Relaxed structures from a DFT study of these cases:
- interstitial F in CoAl (Pm-3m)
- a neutral Al vacancy in CoAl (Pm-3m)
- F trapped at a vacancy of Al in CoAl (Pm-3m)
- a neutral Co vacancy in CoAl (Pm-3m)
- F trapped at a vacancy of Co in CoAl (Pm-3m)
- F migration by the interstitial mechanism in CoAl (Pm-3m)

They can include metastable forms, forms that only their symmetry keeps from distorting, and reference structures, such as a clean host or a free molecule. Many lattices were held, and may come from another functional. Learned potentials proposed many of the starting structures, and made any amorphous part.

A supercell (54 Al, 54 Co and 1 F atoms), relaxed in r2SCAN:
109
Lattice="8.4637 0 8.4637 0 8.4637 8.4637 0 -8.4637 8.4637" pbc="T T T"
Al 1.385 -1.456 4.255
Al 1.303 1.411 4.369
Co 2.825 -0.011 5.623
Al 1.413 -4.233 7.054
Al 1.413 -1.409 7.053
Al 4.23 -1.408 7.053
Al 1.417 1.411 7.065
Al 4.224 1.411 7.051
Al 1.413 4.231 7.052
Co 2.826 -5.632 8.483
Co 2.821 -2.805 8.455
Co 2.821 0.004 8.461
Co 5.642 0.003 8.46
Co 2.82 2.817 8.461
Co 5.643 2.818 8.46
Co 2.821 5.626 8.454
Al 1.303 -7.053 9.736
Al 4.272 -4.178 9.839
Al 1.385 -4.187 9.852
Al 1.41 -1.397 9.875
Al 4.231 -1.393 9.871
Al 7.045 -1.415 9.872
Al 1.409 1.411 9.875
Al 4.228 1.411 9.873
Al 7.044 1.41 9.885
Al 1.41 4.218 9.875
Al 4.231 4.214 9.871
Al 1.385 7.007 9.851
F 2.332 -7.055 11.285
Co 5.629 -5.638 11.285
Co 2.881 -5.276 11.285
Co 2.832 -2.758 11.285
Co 5.652 -2.804 11.285
Co 2.817 0.013 11.285
Co 5.633 0.004 11.285
Co 8.434 -0.042 11.285
Co 2.817 2.808 11.285
Co 5.633 2.818 11.285
Co 2.832 5.576 11.285
Co 5.652 5.625 11.285
Co 2.881 8.094 11.285
Al 4.296 -7.054 12.743
Al 1.385 -4.187 12.719
Al 4.272 -4.178 12.731
Al 7.054 -4.235 12.693
Al 1.41 -1.397 12.695
Al 4.231 -1.393 12.698
Al 7.045 -1.415 12.698
Al 1.409 1.411 12.695
Al 4.228 1.41 12.697
Al 7.043 1.411 12.685
Al 1.41 4.218 12.695
Al 4.231 4.214 12.698
Al 7.045 4.236 12.698
Al 4.272 6.998 12.731
Co 2.826 -5.632 14.087
Co 5.656 -5.635 14.118
Co 8.462 -5.644 14.108
Co 2.821 -2.805 14.115
Co 5.649 -2.809 14.115
Co 8.458 -2.831 14.113
Co 2.82 0.004 14.109
Co 5.643 0.003 14.11
Co 8.443 -0.019 14.125
Co 2.82 2.817 14.109
Co 5.642 2.818 14.11
Co 8.443 2.841 14.125
Co 2.821 5.626 14.115
Co 5.649 5.63 14.115
Co 8.458 5.653 14.113
Co 5.656 8.456 14.118
Al 7.052 -7.053 15.515
Al 4.23 -4.234 15.517
Al 7.051 -4.228 15.513
Al 1.413 -1.41 15.517
Al 4.23 -1.409 15.517
Al 7.051 -1.414 15.521
Al 1.417 1.41 15.505
Al 4.224 1.411 15.519
Al 7.052 1.41 15.518
Al 4.23 4.229 15.517
Al 7.051 4.236 15.521
Al 7.051 7.049 15.513
Co 8.443 -5.623 16.909
Co 5.65 -2.833 16.919
Co 8.458 -2.812 16.921
Co 2.826 -0.011 16.947
Co 5.655 -0.008 16.915
Co 8.462 0.002 16.926
Co 5.656 2.829 16.915
Co 8.462 2.82 16.926
Co 8.458 5.632 16.921
Co 5.649 5.654 16.918
Co 8.443 8.444 16.909
Al 7.045 -4.228 18.336
Al 4.272 -1.466 18.302
Al 7.054 -1.408 18.34
Al 4.296 1.411 18.29
Al 7.056 1.41 18.343
Al 7.053 4.229 18.34
Co 8.434 -5.601 19.749
Co 8.453 -2.802 19.749
Co 5.629 -0.005 19.748
Co 8.46 0.005 19.749
Co 8.46 2.816 19.749
Co 8.453 5.623 19.748
Al 7.053 -1.408 21.157
Al 7.056 1.41 21.154
Co 8.462 0.002 22.571

A supercell (53 Al, 54 Co and 1 F atoms), relaxed in r2SCAN:
108
Lattice="8.4637 0 8.4637 0 8.4637 8.4637 0 -8.4637 8.4637" pbc="T T T"
Co 0.016 -0.082 2.723
Al 1.425 -1.41 4.232
F 0.374 1.406 4.233
Co 0.004 -2.844 5.645
Co 0.016 -0.083 5.742
Co 2.803 -0.014 5.659
Co 2.803 2.834 5.659
Co 0.016 2.903 5.74
Al 1.414 -4.236 7.05
Al 4.224 -1.401 7.043
Al 4.219 1.41 7.042
Al 1.421 -1.426 7.069
Al 1.429 1.41 7.06
Al 1.421 4.246 7.068
Co 0.003 -5.64 8.439
Co 0.002 -2.822 8.464
Co 2.832 -2.822 8.464
Co 5.639 -2.822 8.464
Co 0.003 -0.004 8.49
Co 2.828 -0.002 8.481
Co 5.641 0 8.459
Co 0.003 2.824 8.49
Co 2.828 2.822 8.481
Co 0.002 5.642 8.464
Al 1.429 -7.053 9.869
Al 1.421 -4.218 9.861
Al 4.224 -4.243 9.886
Al 1.414 -1.408 9.879
Al 4.238 -1.411 9.877
Al 7.057 -1.421 9.865
Al 1.412 1.41 9.88
Al 4.239 1.41 9.877
Al 7.063 1.41 9.861
Al 1.414 4.228 9.879
Al 4.238 4.231 9.876
Al 1.421 7.038 9.86
Co 0.016 -5.561 11.189
Co 2.803 -5.63 11.27
Co 5.64 -5.649 11.292
Co 0.004 -2.799 11.284
Co 2.827 -2.807 11.286
Co 5.643 -2.825 11.287
Co 0.002 0.005 11.291
Co 2.828 0.002 11.288
Co 5.654 -0.001 11.284
Co 0.002 2.815 11.291
Co 2.828 2.818 11.289
Co 5.654 2.822 11.285
Co 0.004 5.62 11.283
Co 2.827 5.627 11.285
Co 5.643 5.646 11.287
Co 2.803 8.45 11.27
Al 4.156 -7.054 12.696
Al 1.425 -4.233 12.696
Al 4.218 -4.245 12.696
Al 7.053 -4.238 12.696
Al 1.413 -1.407 12.696
Al 4.24 -1.409 12.696
Al 7.068 -1.419 12.696
Al 1.412 1.41 12.696
Al 4.228 1.41 12.696
Al 6.99 1.41 12.696
Al 1.412 4.228 12.696
Al 4.239 4.229 12.696
Al 7.069 4.239 12.696
Al 4.217 7.066 12.696
Co 5.64 -8.458 14.101
Co 5.639 -5.649 14.101
Co 0.004 -2.799 14.109
Co 2.827 -2.807 14.107
Co 5.643 -2.825 14.105
Co 0.002 0.005 14.101
Co 2.828 0.002 14.104
Co 5.654 -0.001 14.108
Co 0.002 2.815 14.101
Co 2.828 2.818 14.104
Co 5.654 2.822 14.108
Co 2.827 5.627 14.107
Co 5.643 5.646 14.105
Al 7.053 -7.054 15.51
Al 4.224 -4.243 15.507
Al 7.051 -4.237 15.512
Al 1.414 -1.408 15.513
Al 4.238 -1.411 15.516
Al 7.057 -1.421 15.527
Al 1.412 1.41 15.512
Al 4.239 1.41 15.515
Al 7.063 1.41 15.531
Al 4.238 4.231 15.516
Al 7.058 4.24 15.527
Al 7.051 7.057 15.512
Co 5.642 -5.644 16.923
Co 2.832 -2.822 16.928
Co 5.639 -2.822 16.928
Co 0.003 -0.004 16.902
Co 2.828 -0.001 16.912
Co 5.641 0 16.933
Co 2.828 2.822 16.911
Co 5.642 2.82 16.933
Al 7.058 -4.223 18.33
Al 4.224 -1.401 18.35
Al 7.051 -1.407 18.344
Al 7.053 1.41 18.346
Al 7.051 4.227 18.344
Al 4.219 1.41 18.351
Co 5.64 0.005 19.755
Al 7.053 -1.405 21.16
Al 7.045 1.41 21.16

A supercell (53 Al, 54 Co and 1 F atoms), relaxed in r2SCAN:
108
Lattice="8.4637 0 8.4637 0 8.4637 8.4637 0 -8.4637 8.4637" pbc="T T T"
Co 0 -2.819 2.835
Al 1.452 -1.313 4.186
Co 1.471 1.349 4.167
Co 0.007 -2.816 5.635
Co 2.817 -2.809 5.628
Co 0.003 -0.003 5.634
Co 0.024 2.796 5.619
Co 2.808 0.013 5.684
Al 1.409 -1.408 7.049
Al 4.228 -1.408 7.047
Al 1.409 1.411 7.021
Al 4.229 1.412 7.048
Al 1.415 4.226 7.049
Al 1.413 -4.228 7.053
Co 0.018 -8.459 8.48
Co 2.817 -5.661 8.481
Co 0.001 -2.82 8.463
Co 2.82 -2.817 8.46
Co 0.004 0.002 8.463
Co 2.821 -0.001 8.475
Co 5.638 0 8.46
Co 0.003 2.818 8.463
Co 2.818 2.816 8.463
Co 5.641 2.819 8.463
Al 1.41 -4.22 9.876
Al 4.227 -4.222 9.876
Al 1.414 -1.406 9.876
Al 4.228 -1.408 9.876
Al 7.044 -1.406 9.877
Al 1.415 1.405 9.873
Al 4.227 1.407 9.876
Al 7.04 1.411 9.876
Al 1.413 4.22 9.876
Al 4.226 4.219 9.876
Al 1.369 7.01 9.896
Al 1.384 -7.027 9.981
Co 2.805 -5.567 11.306
Co 5.64 -5.642 11.298
Co -0.001 -2.818 11.289
Co 2.822 -2.799 11.285
Co 5.643 -2.822 11.287
Co 0.025 0.002 11.288
Co 2.822 -0.002 11.291
Co 5.62 -0.001 11.285
Co 8.387 0.017 11.306
Co -0.001 2.821 11.288
Co 2.819 2.795 11.288
Co 5.638 2.821 11.289
Co 8.454 2.829 11.295
Co 2.818 5.581 11.29
Co 5.644 5.639 11.294
Al 4.133 -7.096 12.649
Al 1.407 -4.25 12.702
Al 4.23 -4.226 12.7
Al 7.053 -4.232 12.7
Al 1.414 -1.41 12.696
Al 4.228 -1.407 12.696
Al 7.046 -1.41 12.7
Al 1.414 1.407 12.697
Al 4.23 1.406 12.695
Al 7.07 1.414 12.702
Al 1.411 4.233 12.696
Al 4.227 4.227 12.696
Al 7.055 4.23 12.699
Al 4.203 7.081 12.662
Co 5.63 -8.46 14.092
Co 5.636 -5.65 14.098
Co 2.824 -5.647 14.097
Co 0 -2.821 14.103
Co 2.819 -2.819 14.108
Co 5.643 -2.823 14.106
Co 2.82 0.001 14.105
Co 5.639 0.001 14.109
Co 0 2.82 14.104
Co 2.819 2.822 14.109
Co 5.641 2.821 14.103
Co 5.639 5.645 14.102
Al 7.049 -7.056 15.517
Al 4.227 -4.237 15.516
Al 7.055 -4.235 15.51
Al 1.395 -1.425 15.512
Al 4.245 -1.425 15.511
Al 7.057 -1.407 15.516
Al 1.396 1.425 15.519
Al 4.245 1.426 15.511
Al 7.058 1.406 15.513
Al 4.226 4.235 15.517
Al 7.061 4.223 15.502
Al 7.049 7.058 15.516
Co 2.822 -0.001 16.769
Co 8.46 -5.639 16.931
Co 2.821 -2.806 16.94
Co 5.653 -2.833 16.925
Co 5.627 0 16.94
Co 5.654 2.833 16.923
Co 5.642 5.643 16.925
Co 8.452 5.63 16.923
Al 7.053 -4.233 18.344
Al 7.065 -1.406 18.34
Al 7.065 1.408 18.34
Al 7.053 4.232 18.344
Al 4.268 -1.448 18.366
Al 4.275 1.451 18.36
F 2.78 0.035 18.795
Co 5.703 0.003 19.753
Al 7.057 -1.407 21.16
Al 7.051 1.409 21.16
Co 8.462 0.002 22.572

A supercell (54 Al, 53 Co and 1 F atoms), relaxed in r2SCAN:
108
Lattice="8.4637 0 8.4637 0 8.4637 8.4637 0 -8.4637 8.4637" pbc="T T T"
Co 2.809 0.001 2.813
Co 0.003 0.002 2.895
Al 1.411 -1.409 4.237
Al 1.412 1.411 4.238
Co 0.003 -2.82 5.643
Co 2.821 -2.821 5.642
Co 2.824 0.001 5.642
Co 0.003 2.821 5.643
Co 0.002 0 5.67
Co 5.656 0.001 5.655
Al 4.228 -1.424 7.039
Al 4.228 1.425 7.039
Al 1.411 -4.226 7.055
Al 1.412 -1.406 7.057
Al 1.412 1.408 7.057
Al 1.411 4.226 7.055
Co 2.81 -5.65 8.464
Co 0.002 -5.568 8.463
Co 0.002 -2.792 8.464
Co 2.825 -2.822 8.464
Co 5.655 -2.807 8.464
Co 0.008 0.001 8.464
Co 2.821 0.001 8.464
Co 5.484 0.001 8.463
F 7.516 -0.01 8.458
Co 0.002 2.793 8.464
Co 2.825 2.823 8.464
Co 5.656 2.808 8.464
Co 0.004 5.568 8.464
Co 2.811 5.651 8.464
Al 1.371 -7.087 9.839
Al 1.374 7.087 9.84
Al 1.411 -4.226 9.873
Al 4.231 -4.235 9.871
Al 1.412 -1.406 9.87
Al 4.228 -1.424 9.889
Al 7.083 -1.446 9.911
Al 1.412 1.408 9.87
Al 4.228 1.425 9.889
Al 7.083 1.448 9.91
Al 1.412 4.226 9.873
Al 4.231 4.236 9.871
Co 0.01 -5.64 11.288
Co 2.817 -5.646 11.281
Co 0.003 -2.82 11.285
Co 2.821 -2.821 11.285
Co 5.641 -2.831 11.296
Co 0.002 0.001 11.257
Co 2.824 0.001 11.286
Co 5.656 0.001 11.272
Co 0.003 2.821 11.284
Co 2.821 2.822 11.286
Co 5.641 2.833 11.296
Co 0.01 5.641 11.287
Co 2.817 5.647 11.281
Al 4.231 -7.056 12.692
Al 1.414 -4.231 12.696
Al 4.226 -4.231 12.695
Al 7.06 -4.231 12.695
Al 1.412 -1.409 12.69
Al 4.231 -1.406 12.699
Al 7.055 -1.407 12.708
Al 1.412 1.411 12.69
Al 4.231 1.407 12.699
Al 7.054 1.409 12.709
Al 1.414 4.233 12.696
Al 4.226 4.233 12.696
Al 7.06 4.233 12.696
Al 4.231 7.058 12.692
Co 0.005 0.001 14.03
Co 2.821 -5.641 14.106
Co 5.641 -5.63 14.095
Co 0.01 -2.823 14.104
Co 2.817 -2.816 14.111
Co 5.642 -2.819 14.108
Co 2.809 0.001 14.114
Co 5.639 0 14.11
Co 0.01 2.825 14.103
Co 2.817 2.818 14.111
Co 5.642 2.821 14.109
Co 5.641 5.633 14.095
Al 7.083 -7.015 15.48
Al 4.231 -4.227 15.521
Al 7.055 -4.217 15.519
Al 4.229 -1.408 15.519
Al 7.056 -1.405 15.521
Al 4.229 1.409 15.519
Al 7.056 1.406 15.521
Al 4.231 4.229 15.521
Al 7.055 4.219 15.52
Al 7.083 7.018 15.481
Al 1.374 -1.377 15.552
Al 1.372 1.378 15.551
Co 5.639 -2.817 16.928
Co 2.864 0.001 16.928
Co 5.657 0 16.928
Co 5.638 2.818 16.927
Al 7.055 -4.218 18.336
Al 4.229 -1.407 18.336
Al 7.057 -1.405 18.333
Al 4.229 1.409 18.336
Al 7.056 1.406 18.333
Al 7.055 4.219 18.335
Co 5.642 -2.819 19.747
Co 5.639 0.001 19.744
Co 5.642 2.82 19.747
Al 7.055 -1.407 21.147
Al 7.054 1.409 21.146
